Relaxed structures: Si0.6875Ge0.3125/Si0.875Ge0.125 on Si(001)

Each layer is strained to the substrate's lattice, and an alloy is one quasirandom cell.

A superlattice of the two layers (Ge21Si75), relaxed in r2SCAN:
96
Lattice="7.682 0 0 0 7.682 0 0 0 33.0373" pbc="T T T"
Si 0.005 0.003 0.666
Si 0.028 3.839 0.658
Si 3.811 3.869 0.675
Ge 3.837 7.652 0.705
Si 5.801 0.001 2.049
Ge 5.763 3.839 2.033
Si 1.916 3.863 2.056
Si 1.88 7.66 2.069
Si 1.887 5.763 3.436
Ge 1.916 1.919 3.455
Ge 5.766 1.892 3.478
Ge 5.796 5.788 3.459
Ge 3.811 5.802 4.844
Si 0.005 1.935 4.871
Si 3.836 1.884 4.866
Si 0.029 5.747 4.856
Si 0.005 3.843 6.212
Ge 3.838 3.82 6.23
Si 3.834 0.022 6.281
Ge 0.007 7.681 6.262
Ge 5.796 3.842 7.648
Si 1.94 0.004 7.658
Si 5.742 0.001 7.654
Ge 1.888 3.838 7.654
Si 1.914 1.895 9.032
Si 5.768 1.9 9.037
Si 1.917 5.788 9.027
Si 5.765 5.784 9.031
Si 0.007 1.905 10.397
Si 3.833 1.936 10.376
Si 3.837 5.746 10.372
Si 0.003 5.778 10.392
Si 0.028 3.841 11.73
Si 3.811 3.844 11.737
Si 0.005 0 11.773
Ge 3.837 7.679 11.774
Si 5.79 0.005 13.138
Ge 5.763 3.834 13.102
Si 1.917 3.858 13.124
Si 1.892 7.664 13.158
Ge 1.918 1.927 14.541
Si 1.893 5.754 14.511
Ge 5.792 5.779 14.534
Ge 5.764 1.9 14.564
Si 0.03 5.757 15.928
Ge 3.811 5.766 15.928
Si 0.006 1.923 15.96
Si 3.836 1.917 15.955
Si 3.833 0.02 17.324
Si 3.84 3.825 17.315
Si 0.003 3.85 17.296
Si 0.01 7.673 17.294
Si 1.917 3.844 18.658
Si 5.766 3.848 18.661
Si 1.912 7.68 18.673
Si 5.771 7.676 18.659
Si 1.894 1.927 20.004
Si 5.788 1.92 20.009
Si 1.92 5.755 20.029
Si 5.763 5.762 20.033
Si 0.007 1.924 21.388
Ge 3.834 1.924 21.385
Si 0.004 5.757 21.388
Si 3.838 5.756 21.394
Si 0.029 7.679 22.734
Si 0.004 3.843 22.755
Si 3.837 3.86 22.781
Si 3.813 7.661 22.759
Ge 5.768 0.017 24.112
Si 1.914 3.847 24.135
Si 5.769 3.824 24.114
Si 1.913 7.675 24.133
Si 1.898 1.92 25.481
Si 5.785 1.944 25.501
Ge 5.764 5.734 25.531
Si 1.917 5.761 25.509
Si 0.004 1.924 26.87
Ge 3.837 1.924 26.875
Si 0.028 5.759 26.895
Si 3.812 5.758 26.899
Si 0.001 0.001 28.235
Si 0.009 3.84 28.24
Si 3.832 3.86 28.271
Si 3.839 7.663 28.264
Si 1.909 3.844 29.615
Si 5.772 3.848 29.602
Si 1.911 7.678 29.604
Si 5.77 7.675 29.608
Si 1.892 1.917 30.947
Si 5.79 1.924 30.952
Si 1.91 5.765 30.971
Si 5.772 5.757 30.976
Si 0.007 1.92 32.336
Ge 3.834 1.94 32.322
Si 3.837 5.743 32.316
Si 0.003 5.762 32.345
